Relaxed structures: F-43m ZnS(110) on Cmcm La3TaO7(001)

2 cells of ZnS(110) on 1 of La3TaO7(001), with [1-12] along [1-10]; the film is strained by +4.0% and −0.9% in the plane and −1.5% along its normal. The learned potential PET-MAD placed the film on the substrate, for up to three pairs of terminations. DFT then relaxed up to 6 Å on each side of the interface, with the rest of the substrate held and the rest of the film rigid, and the same atoms of each slab alone.

The interface (15 La, 35 O, 20 S, 5 Ta and 20 Zn atoms), relaxed in r2SCAN+rVV10:
95
Lattice="6.7355 0 0 2.5273 6.2433 0 0 0 50.4" pbc="T T F"
O 4.942 2.657 7.035
La 3.519 0.588 7.109
O 1.303 1.067 7.066
La 7.394 3.206 7.118
O 7.79 5.439 7.069
O 2.672 3.551 8.601
O 4.972 5.099 8.598
La 2.635 6.086 8.803
Ta 4.609 3.154 8.867
O 4.149 1.249 9.234
O 6.547 2.858 9.238
O 1.314 0.623 10.809
O 4.334 3.562 10.841
O 8.193 5.261 10.804
La 1.709 2.925 10.85
La 5.91 5.756 10.851
O 4.259 1.185 12.488
O 6.566 2.741 12.488
La 0 0 12.755
Ta 4.631 3.122 12.755
O 2.697 3.503 13.022
O 5.004 5.058 13.022
La 3.373 0.456 14.692
O 1.095 0.97 14.692
O 4.904 2.717 14.692
La 7.574 3.288 14.692
O 7.953 5.592 14.692
O 2.697 3.503 16.363
O 5.004 5.058 16.363
La 0 0 16.629
Ta 4.631 3.122 16.629
O 4.259 1.185 16.896
O 6.566 2.741 16.896
O 1.31 0.651 18.567
La 1.688 2.955 18.567
O 4.358 3.527 18.567
O 8.168 5.273 18.567
La 5.89 5.787 18.567
O 6.59 2.787 20.247
O 4.322 1.224 20.502
Ta 4.67 3.13 20.529
La 2.518 6.199 20.49
O 4.848 5.165 20.573
O 2.735 3.48 20.768
O 7.968 5.44 22.417
O 1.082 0.805 22.501
La 7.789 3.126 22.507
O 5.244 3.47 22.495
La 5.752 6.11 22.561
O 4.471 1.274 23.937
O 2.847 3.721 23.9
Ta 4.601 3.13 24.331
La 9.122 6.219 24.314
O 6.533 2.632 24.834
O 4.883 5.117 24.802
Zn 7.658 2.974 26.431
Zn 5.606 6.03 26.421
S 3.15 2.16 26.454
S 7.748 5.252 26.631
S 6.497 2.136 28.313
S 4.391 5.265 28.304
Zn 4.279 2.916 28.351
Zn 8.939 6.055 28.437
S 3.125 2.136 30.216
Zn 7.654 2.916 30.193
Zn 5.546 6.04 30.19
S 7.747 5.251 30.252
S 6.499 2.139 32.079
Zn 4.295 2.923 32.079
S 4.395 5.261 32.079
Zn 8.927 6.045 32.079
S 3.132 2.139 33.949
Zn 7.663 2.923 33.949
S 7.763 5.261 33.949
Zn 5.559 6.045 33.949
S 6.499 2.139 35.819
Zn 4.295 2.923 35.819
S 4.395 5.261 35.819
Zn 8.927 6.045 35.819
S 3.132 2.139 37.69
Zn 7.663 2.923 37.69
S 7.763 5.261 37.69
Zn 5.559 6.045 37.69
Zn 4.306 2.928 39.53
Zn 8.937 6.05 39.53
S 6.517 2.149 39.575
S 4.413 5.271 39.575
S 3.137 2.138 41.415
S 7.768 5.259 41.415
Zn 7.666 2.92 41.508
Zn 5.561 6.042 41.508
Zn 6.72 0.013 42.833
Zn 4.616 3.134 42.833
S 6.566 2.178 43.398
S 4.462 5.3 43.398

The strained slab of F-43m ZnS(110) alone (20 S and 20 Zn atoms), relaxed in r2SCAN+rVV10:
40
Lattice="6.7355 0 0 2.5273 6.2433 0 0 0 30.24" pbc="T T F"
S 3.196 2.178 6.607
S 7.828 5.298 6.607
Zn 3.351 0.012 7.172
Zn 7.981 3.133 7.17
Zn 4.296 2.919 8.496
Zn 8.927 6.041 8.496
S 6.503 2.136 8.59
S 4.399 5.258 8.59
S 3.147 2.147 10.431
S 7.778 5.269 10.431
Zn 7.672 2.927 10.472
Zn 5.568 6.048 10.472
S 6.497 2.138 12.314
Zn 4.293 2.921 12.314
S 4.393 5.259 12.314
Zn 8.925 6.043 12.314
S 3.129 2.138 14.185
Zn 7.661 2.921 14.185
S 7.761 5.259 14.185
Zn 5.557 6.043 14.185
S 6.497 2.138 16.055
Zn 4.293 2.921 16.055
S 4.393 5.259 16.055
Zn 8.925 6.043 16.055
S 3.129 2.138 17.925
Zn 7.661 2.921 17.925
S 7.761 5.259 17.925
Zn 5.557 6.043 17.925
S 6.514 2.147 19.811
Zn 4.303 2.926 19.765
S 4.41 5.269 19.811
Zn 8.935 6.048 19.765
S 3.135 2.136 21.651
Zn 7.663 2.919 21.743
S 7.766 5.258 21.651
Zn 5.559 6.04 21.743
Zn 6.717 0.011 23.069
Zn 4.613 3.133 23.069
S 6.564 2.176 23.633
S 4.46 5.298 23.633

The interface (15 La, 35 O, 20 S, 5 Ta and 20 Zn atoms), relaxed in r2SCAN+rVV10:
95
Lattice="6.7355 0 0 2.5273 6.2433 0 0 0 50.4" pbc="T T F"
O 4.205 1.31 6.927
O 6.467 2.835 6.938
La 2.646 6.072 7.229
Ta 4.634 3.112 7.34
O 2.695 3.694 7.355
O 4.831 5.125 7.362
La 3.385 0.312 8.95
O 1.088 0.894 9.027
La 7.707 3.225 8.951
O 8.033 5.574 9.022
O 4.884 2.718 9.147
O 2.713 3.517 10.793
O 4.992 5.045 10.788
La 2.553 6.205 11.038
Ta 4.653 3.091 11.092
O 4.268 1.169 11.296
O 6.578 2.725 11.29
O 1.31 0.651 12.978
La 1.688 2.955 12.978
O 4.358 3.527 12.978
O 8.168 5.273 12.978
La 5.89 5.787 12.978
O 4.259 1.185 14.649
O 6.566 2.741 14.649
La 0 0 14.915
Ta 4.631 3.122 14.915
O 2.697 3.503 15.182
O 5.004 5.058 15.182
La 3.373 0.456 16.853
O 1.095 0.97 16.853
O 4.904 2.717 16.853
La 7.574 3.288 16.853
O 7.953 5.592 16.853
O 2.697 3.503 18.523
O 5.004 5.058 18.523
La 0 0 18.79
Ta 4.631 3.122 18.79
O 4.259 1.185 19.057
O 6.566 2.741 19.057
O 1.321 0.629 20.714
La 1.718 2.944 20.695
O 4.354 3.55 20.734
O 8.148 5.269 20.688
La 5.887 5.748 20.725
O 6.504 2.653 22.304
O 4.228 1.195 22.378
La 6.688 0.117 22.628
Ta 4.579 3.119 22.723
O 2.719 3.762 22.843
O 5.405 4.888 23.088
O 1.46 1.245 23.971
La 7.507 3.367 24.323
La 3.445 0.478 24.59
O 4.659 2.606 24.618
O 8.132 5.61 24.817
Zn 9.125 5.982 26.455
Zn 4.801 2.966 26.623
S 4.59 5.204 26.664
S 6.861 2.017 26.795
S 3.471 2.043 28.355
S 8.03 5.174 28.418
Zn 5.82 5.941 28.494
Zn 1.287 2.855 28.569
Zn 4.608 2.815 30.293
S 4.68 5.157 30.348
Zn 2.476 5.946 30.29
S 6.809 2.035 30.368
S 3.446 2.047 32.191
Zn 1.242 2.831 32.191
S 8.078 5.169 32.191
Zn 5.874 5.953 32.191
S 6.814 2.047 34.061
Zn 4.61 2.831 34.061
S 4.71 5.169 34.061
Zn 2.506 5.953 34.061
S 3.446 2.047 35.931
Zn 1.242 2.831 35.931
S 8.078 5.169 35.931
Zn 5.874 5.953 35.931
S 6.814 2.047 37.802
Zn 4.61 2.831 37.802
S 4.71 5.169 37.802
Zn 2.506 5.953 37.802
Zn 1.252 2.836 39.642
Zn 5.884 5.958 39.642
S 3.463 2.057 39.687
S 8.095 5.179 39.687
S 6.819 2.046 41.527
S 4.715 5.168 41.527
Zn 4.612 2.828 41.62
Zn 2.508 5.95 41.62
Zn 1.562 3.042 42.945
Zn 6.194 6.164 42.945
S 3.513 2.086 43.509
S 8.144 5.208 43.509
